Relaxed structures from a DFT study of the etch step CH3F(g) → CH3 (on 3 Cu) + F (on 3 Cu) (CH3F breaking its C-F bond) on bare Cu(111)

They can include metastable forms and reference structures, such as a clean host or a free molecule. Learned potentials proposed many of the starting structures, and made any amorphous part.

A slab (CCu64FH3), relaxed in r2SCAN+rVV10 with the first 32 atoms held:
69
Lattice="10.07 0 0 -5.035 8.7209 0 0 0 22.5" pbc="T T F"
Cu 0 1.454 6
Cu 2.518 1.454 6
Cu 5.035 1.454 6
Cu 7.553 1.454 6
Cu -1.259 3.634 6
Cu 1.259 3.634 6
Cu 3.776 3.634 6
Cu 6.294 3.634 6
Cu -2.517 5.814 6
Cu 0 5.814 6
Cu 2.517 5.814 6
Cu 5.035 5.814 6
Cu -3.776 7.994 6
Cu -1.259 7.994 6
Cu 1.259 7.994 6
Cu 3.776 7.994 6
Cu 1.259 0.727 8.056
Cu 3.776 0.727 8.056
Cu 6.294 0.727 8.056
Cu 8.811 0.727 8.056
Cu 0 2.907 8.056
Cu 2.517 2.907 8.056
Cu 5.035 2.907 8.056
Cu 7.552 2.907 8.056
Cu -1.259 5.087 8.056
Cu 1.259 5.087 8.056
Cu 3.776 5.087 8.056
Cu 6.294 5.087 8.056
Cu -2.518 7.267 8.056
Cu 0 7.267 8.056
Cu 2.518 7.267 8.056
Cu 5.035 7.267 8.056
Cu 2.507 0.006 10.095
Cu 5.027 0.006 10.095
Cu 7.547 0.006 10.096
Cu 10.062 0.004 10.1
Cu 1.25 2.184 10.098
Cu 3.767 2.185 10.1
Cu 6.287 2.185 10.1
Cu 8.804 2.184 10.098
Cu -0.008 4.37 10.112
Cu 2.51 4.365 10.1
Cu 5.027 4.366 10.101
Cu 7.544 4.365 10.1
Cu -1.263 6.543 10.11
Cu 1.247 6.542 10.11
Cu 3.769 6.546 10.098
Cu 6.285 6.546 10.098
Cu -0.01 1.457 12.137
Cu 2.508 1.459 12.139
Cu 5.025 1.461 12.137
Cu 7.542 1.458 12.139
Cu -1.274 3.633 12.132
Cu 1.254 3.632 12.133
Cu 3.768 3.639 12.139
Cu 6.282 3.639 12.139
Cu -2.536 5.82 12.132
Cu 2.516 5.82 12.132
Cu 5.025 5.82 12.139
Cu -3.786 8.001 12.138
Cu -1.273 8.01 12.123
Cu 1.254 8.009 12.123
Cu 3.766 8 12.137
Cu -0.01 5.82 12.175
F -0.02 5.784 14.665
H 1.014 7.48 15.074
H -0.772 7.619 15.091
C 0.08 6.996 15.365
H 0.072 6.765 16.429
